Relaxed point defects in Mg2PN3 (Cmc21)

Each is one defect in a periodic cell, named by the atoms that it adds and removes. Nearby atoms may have rearranged, and its site needn't be the most stable one. Unless it was free, the lattice is the bulk crystal's, which may come from another functional.

P in place of one Mg atom (Mg23N36P13, charge +2, atomic moments summing to 0.7 μB), loosely relaxed in r2SCAN:
72
Lattice="9.7234 0 0 4.8617 8.4794 0 4.8617 2.8265 9.4153" pbc="T T T"
N 4.867 0.595 1.593
N 9.688 3.469 1.601
N 4.834 6.303 1.615
N 11.005 1.13 1.853
N 6.238 3.989 1.944
N 8.283 1.151 2.031
N 8.341 6.792 1.984
N 11.085 6.753 2.019
Mg 3.198 1.817 2.125
N 3.534 3.907 2.119
Mg 6.442 7.599 2.127
Mg 6.369 1.948 2.171
Mg 8.132 4.738 2.2
Mg 11.302 4.695 2.212
Mg 12.988 7.572 2.202
P 9.684 1.937 2.279
P 4.9 4.786 2.319
P 9.721 7.561 2.309
N 9.664 2.275 3.939
N 4.988 5.179 3.972
N 9.74 7.844 3.984
N 5.973 1.818 4.297
N 8.351 4.566 4.328
N 11.09 4.573 4.315
N 13.251 7.454 4.32
N 3.208 1.459 4.376
N 6.308 7.58 4.422
Mg 12.997 3.776 4.455
Mg 11.342 6.605 4.546
Mg 12.911 9.502 4.453
Mg 6.45 3.819 4.592
P 9.727 3.789 4.638
Mg 8.182 6.582 4.569
P 14.575 6.659 4.698
P 9.645 9.312 4.706
P 16.231 9.289 4.745
N 9.76 3.471 6.302
N 14.612 6.332 6.327
N 9.674 9.102 6.349
N 15.952 9.556 6.437
N 13.252 3.945 6.56
N 13.195 9.646 6.583
N 6.238 3.974 6.706
N 8.374 6.743 6.673
N 11.099 6.804 6.678
Mg 8.157 4.713 6.92
Mg 11.349 4.746 6.877
Mg 12.993 7.599 6.905
Mg 11.275 10.388 6.912
P 14.536 10.435 6.929
P 14.58 4.762 6.989
Mg 16.228 7.478 7.011
P 9.716 7.553 7.036
Mg 17.866 10.421 6.975
N 14.524 5.066 8.646
N 14.683 10.642 8.59
N 9.698 7.859 8.696
N 8.371 4.498 9.032
N 11.096 4.559 9.01
N 13.247 7.435 9.001
N 11.076 10.193 9.013
N 18.063 10.214 9.037
N 15.979 7.365 9.067
Mg 6.411 3.787 9.177
Mg 11.34 6.628 9.241
P 9.758 3.728 9.335
Mg 12.983 3.794 9.332
Mg 8.166 6.561 9.328
Mg 13.003 9.457 9.275
P 14.572 6.592 9.36
P 9.713 9.402 9.362
Mg 16.188 9.399 9.388

One interstitial Mg atom (Mg65N96P32, charge +2), relaxed in r2SCAN:
193
Lattice="-9.7234 0 9.4153 9.7234 0 9.4153 0 11.3059 9.4153" pbc="T T T"
P -0.021 1.913 2.321
N -0.057 2.208 3.97
Mg 1.584 0.948 4.566
Mg -1.581 0.922 4.67
P -0.018 3.748 4.675
N 4.845 0.624 6.307
N -0.008 3.442 6.333
N -4.915 0.602 6.363
N -1.36 1.104 6.733
N 1.367 1.126 6.682
N -3.485 3.933 6.752
Mg -3.289 1.864 6.935
Mg 3.272 1.905 6.879
Mg 1.574 4.703 6.931
P 0.004 1.913 7.04
Mg -1.579 4.719 6.957
P 0.034 7.543 7.021
N 0.009 2.213 8.7
N 0.069 7.828 8.684
Mg 8.134 0.717 8.9
N -3.504 1.705 9.047
N 3.551 1.746 8.994
N 6.303 1.782 8.973
N -6.239 1.709 9.061
N -1.362 4.541 9.065
N 1.366 4.535 9.051
Mg 1.612 0.944 9.242
Mg -8.145 0.933 9.266
Mg -1.586 0.936 9.274
P 4.915 0.955 9.34
Mg -3.28 3.766 9.256
Mg 3.239 3.758 9.304
Mg -1.575 6.603 9.263
Mg 1.601 6.573 9.314
P -4.865 0.905 9.383
P 0 3.74 9.392
P 0.014 9.357 9.353
Mg 7.725 2.803 10.235
N -4.861 0.612 11.044
N 4.884 0.64 11.007
N 4.906 6.226 11.007
N -4.872 6.279 11.024
N 0.001 9.1 11.022
N 0.003 3.445 11.055
N 8.285 1.18 11.321
N 6.292 3.865 11.315
N -8.401 1.128 11.38
N -1.364 1.104 11.411
N 1.37 1.12 11.365
N -6.252 3.948 11.376
N -3.514 3.941 11.4
N 3.538 3.911 11.393
N -1.366 6.773 11.396
N 1.368 6.761 11.422
N 3.481 9.601 11.408
Mg -6.454 1.883 11.588
Mg -3.276 1.886 11.612
Mg 3.263 1.866 11.614
Mg -1.593 4.718 11.601
Mg 1.602 4.705 11.64
Mg -3.28 7.547 11.608
Mg 3.294 7.533 11.598
Mg -1.595 10.384 11.593
Mg 1.578 10.363 11.636
P 0.006 1.908 11.723
P 4.916 4.698 11.695
P -4.883 4.752 11.711
P -0.001 7.571 11.73
Mg 6.289 1.778 11.911
N 0.012 2.199 13.391
N 4.937 4.999 13.362
N -4.889 5.057 13.369
N -0.003 7.883 13.387
N -6.233 1.707 13.7
N 3.505 1.709 13.728
N -8.398 4.526 13.682
N 3.529 7.34 13.719
N 6.255 7.345 13.727
N -6.245 7.392 13.661
N -3.509 7.381 13.731
N -1.36 10.221 13.703
N 1.366 10.207 13.749
N -3.494 1.725 13.772
N -1.364 4.538 13.762
N 1.377 4.533 13.759
N 8.337 4.567 13.804
Mg -1.579 0.916 13.92
N 6.226 1.71 13.897
Mg -6.483 3.763 13.895
Mg -3.302 3.794 13.901
Mg -1.592 6.614 13.934
Mg 1.594 6.609 13.939
Mg 1.599 0.932 13.969
Mg 3.302 3.763 13.958
Mg -8.121 6.581 13.957
P -4.895 6.602 14.029
Mg -3.267 9.433 13.967
Mg 3.276 9.412 13.964
P -4.874 0.913 14.061
P 4.832 0.895 14.133
P 0.008 3.73 14.069
Mg 6.462 3.77 14.107
P 4.894 6.546 14.061
Mg 8.156 6.633 14.059
P -0.007 9.413 14.071
N -0.006 3.426 15.735
N -4.929 6.317 15.694
N 4.88 6.253 15.729
N -0.025 9.114 15.733
N -6.279 3.943 15.983
N -1.356 1.064 16.108
N 1.372 1.113 16.093
N 3.51 3.933 16.084
N -3.559 3.999 16.086
N -8.348 6.728 16.068
N -1.367 6.772 16.077
N 1.367 6.786 16.073
N 8.366 6.775 16.136
N -6.235 9.576 16.092
N -3.504 9.606 16.094
N 3.493 9.604 16.111
N 6.207 9.58 16.052
Mg -3.277 1.892 16.166
Mg -1.587 4.732 16.182
Mg 1.605 4.73 16.246
P -4.975 4.792 16.338
Mg -3.293 7.542 16.276
Mg 3.288 7.543 16.308
Mg 6.444 7.535 16.34
Mg 1.578 10.371 16.309
P 0.007 1.899 16.405
Mg 3.264 1.895 16.359
P 4.865 4.736 16.447
Mg -6.483 7.556 16.37
P -0.004 7.578 16.412
P -4.881 10.374 16.449
Mg -1.597 10.355 16.38
P 4.867 10.401 16.41
N -5.043 5.088 18.014
N -0.031 2.197 18.094
N 4.839 5.04 18.103
N -0.009 7.866 18.077
N -4.877 10.675 18.112
N 4.922 10.729 18.075
Mg -3.463 3.918 18.208
N -1.415 4.454 18.369
N 1.368 4.558 18.4
N -3.515 7.329 18.389
N 3.506 7.388 18.433
N 6.229 7.352 18.444
N 8.345 10.066 18.368
N -8.378 10.21 18.442
N 1.356 10.202 18.426
N -6.246 7.415 18.51
N -1.38 10.184 18.475
Mg -1.598 6.581 18.629
Mg 1.598 6.628 18.636
Mg 3.282 9.45 18.629
P 0.033 3.767 18.702
Mg 3.282 3.769 18.677
Mg -6.473 9.447 18.714
Mg -3.288 9.394 18.678
Mg 6.436 9.386 18.67
P -4.891 6.583 18.765
P 4.856 6.573 18.781
P 0 9.397 18.778
N -0.109 3.469 20.412
N 0.019 9.104 20.442
N -1.365 6.799 20.741
N 1.357 6.76 20.75
N -3.512 9.575 20.804
N 3.499 9.625 20.759
N 6.228 9.606 20.783
Mg 1.565 4.73 21.007
Mg -3.267 7.538 21.035
Mg 3.258 7.564 20.981
Mg -1.591 10.346 21.014
Mg 1.591 10.375 21.013
P 0.009 7.57 21.108
P -4.869 10.387 21.143
P 4.863 10.396 21.115
Mg -1.598 4.867 21.205
N 0.012 7.843 22.779
N -4.852 10.688 22.803
N 4.872 10.701 22.793
N 1.37 10.194 23.13
N -1.36 10.16 23.179
Mg -3.288 9.398 23.353
Mg 3.274 9.418 23.381
P 0.027 9.371 23.475
N 0.054 9.063 25.14
Mg -1.586 10.26 25.597
Mg 1.593 10.363 25.742

One Mg vacancy (Mg63N96P32, charge -2), relaxed in r2SCAN:
191
Lattice="-9.7234 0 9.4153 9.7234 0 9.4153 0 11.3059 9.4153" pbc="T T T"
P 0.035 1.915 2.316
N -0.06 2.266 3.921
Mg -1.459 0.912 4.561
P 0.012 3.725 4.645
N -4.839 0.61 6.297
N 4.949 0.603 6.323
N 0.015 3.434 6.316
N -1.336 1.093 6.677
Mg 3.26 1.849 6.704
N -3.484 3.928 6.668
N 3.494 3.962 6.692
N 1.392 1.116 6.908
Mg -3.237 1.868 6.881
Mg -1.568 4.712 6.877
Mg 1.582 4.707 6.896
P 0.028 1.904 7.033
P 0.031 7.576 7.004
N -0.071 2.248 8.698
N 0.039 7.866 8.669
N -6.201 1.711 8.95
N -3.481 1.7 9.016
N 3.56 1.715 9.01
N 6.288 1.705 9.014
N 1.362 4.543 9.021
N -1.37 4.579 9.023
Mg 1.612 0.942 9.09
Mg -1.574 0.927 9.247
Mg 3.281 3.747 9.191
Mg -3.261 3.757 9.243
Mg -1.57 6.613 9.23
Mg -8.096 0.938 9.272
P -4.86 0.921 9.347
P 4.912 0.917 9.342
Mg 8.191 0.931 9.27
Mg 1.609 6.589 9.258
P -0.017 3.757 9.361
P 0.045 9.404 9.361
N -4.877 0.637 11.019
N 4.918 0.614 11.014
N -0.002 3.464 11.027
N -4.853 6.263 11.014
N 4.881 6.278 11.025
N 0.065 9.113 11.032
N -8.341 1.148 11.308
N 1.392 1.132 11.314
N -1.35 6.78 11.329
N -1.336 1.105 11.359
N 8.402 1.093 11.361
N -6.222 3.927 11.377
N -3.494 3.93 11.375
N 3.519 3.947 11.353
N 6.25 3.936 11.373
N 1.383 6.766 11.376
N -3.467 9.579 11.365
N 3.494 9.616 11.41
Mg 3.309 1.881 11.536
Mg -3.252 1.871 11.612
Mg 6.511 1.871 11.618
Mg -1.586 4.726 11.588
Mg 1.605 4.712 11.583
Mg -3.256 7.532 11.598
Mg 3.282 7.559 11.623
Mg -1.552 10.36 11.609
P 0.027 1.914 11.679
P -4.861 4.727 11.71
P 4.884 4.737 11.703
P 0.014 7.566 11.707
Mg -6.491 1.863 11.8
Mg 1.595 10.474 11.824
N 0.047 2.202 13.351
N -4.852 5.035 13.374
N 4.891 5.028 13.37
N -0.038 7.801 13.373
N -3.37 1.673 13.73
N 3.546 1.711 13.686
N 6.284 1.691 13.733
N -1.353 4.522 13.709
N 1.382 4.542 13.709
N -8.352 4.554 13.73
N -6.21 7.366 13.708
N -3.483 7.36 13.719
N 3.524 7.359 13.733
N 6.247 7.369 13.724
N -1.339 10.158 13.717
N -6.063 1.818 13.812
N 8.373 4.58 13.77
N 1.402 10.041 13.825
Mg 1.637 0.941 13.921
Mg -3.271 3.731 13.943
Mg 3.292 3.761 13.927
Mg 1.597 6.604 13.949
Mg -1.51 0.914 13.952
P 4.907 0.908 14.045
P 0.021 3.734 14.042
Mg -6.459 3.778 13.984
Mg 6.487 3.751 13.962
Mg -8.115 6.585 13.962
Mg -1.59 6.563 13.975
Mg 8.159 6.607 13.971
Mg -3.242 9.417 13.957
Mg 3.318 9.441 13.966
P -4.775 0.943 14.078
P -4.849 6.566 14.056
P 4.887 6.561 14.061
P 0.011 9.336 14.082
N 0.018 3.438 15.708
N -4.848 6.279 15.726
N 4.89 6.266 15.727
N -0.047 9.057 15.75
N 1.406 1.122 16.033
N 3.513 3.943 16.039
N -6.208 9.593 16.045
N -1.313 1.093 16.072
N -3.497 3.933 16.066
N -1.36 6.725 16.09
N -8.334 6.771 16.08
N 1.373 6.762 16.074
N 8.384 6.785 16.092
N -3.483 9.587 16.086
N 3.552 9.595 16.088
N 6.279 9.575 16.081
Mg 1.606 10.426 16.081
Mg -3.222 1.878 16.314
Mg 3.306 1.891 16.286
Mg -1.579 4.686 16.304
Mg 1.607 4.708 16.297
Mg -3.253 7.534 16.317
Mg 3.284 7.546 16.292
Mg 6.468 7.536 16.313
Mg -6.431 7.551 16.321
Mg -1.568 10.36 16.329
P 0.042 1.905 16.401
P -4.854 4.741 16.416
P 4.874 4.728 16.408
P -0.002 7.543 16.428
P -4.851 10.387 16.411
P 4.919 10.389 16.42
N 0.04 2.203 18.06
N -4.836 5.042 18.084
N 4.86 5.018 18.076
N -0.002 7.829 18.091
N -4.861 10.679 18.08
N 4.916 10.681 18.084
N -1.349 4.521 18.405
N 1.384 4.534 18.411
N -6.205 7.378 18.442
N -3.478 7.367 18.437
N 3.51 7.358 18.42
N 6.232 7.355 18.424
N -8.339 10.2 18.376
N -1.352 10.172 18.447
N 1.382 10.158 18.423
N 8.388 10.179 18.442
Mg 3.289 9.43 18.604
Mg 3.278 3.733 18.696
Mg -3.253 3.753 18.672
Mg -1.578 6.567 18.667
Mg 1.604 6.582 18.654
Mg -6.458 9.439 18.717
Mg -3.267 9.421 18.66
Mg 6.482 9.409 18.668
P 0.02 3.734 18.76
P -4.842 6.572 18.776
P 4.869 6.555 18.761
P 0.024 9.376 18.761
N 0.005 3.457 20.417
N 0.016 9.085 20.435
N -1.348 6.759 20.787
N 1.38 6.756 20.772
N -3.494 9.603 20.771
N 3.528 9.596 20.76
Mg 1.612 10.381 20.947
Mg 1.594 4.701 21.031
Mg -3.252 7.548 21.019
Mg 3.284 7.545 20.995
Mg -1.571 10.36 20.994
Mg -1.562 4.705 21.06
P 0.02 7.557 21.117
P -4.852 10.411 21.134
P 4.895 10.387 21.108
N 0.033 7.85 22.785
N -4.819 10.706 22.792
N 4.891 10.677 22.777
N -1.334 10.172 23.115
N 1.388 10.195 23.1
Mg 3.294 9.42 23.347
Mg -3.246 9.428 23.376
P 0.033 9.388 23.456
N 0.038 9.103 25.126
Mg -1.55 10.357 25.744
Mg 1.618 10.379 25.709
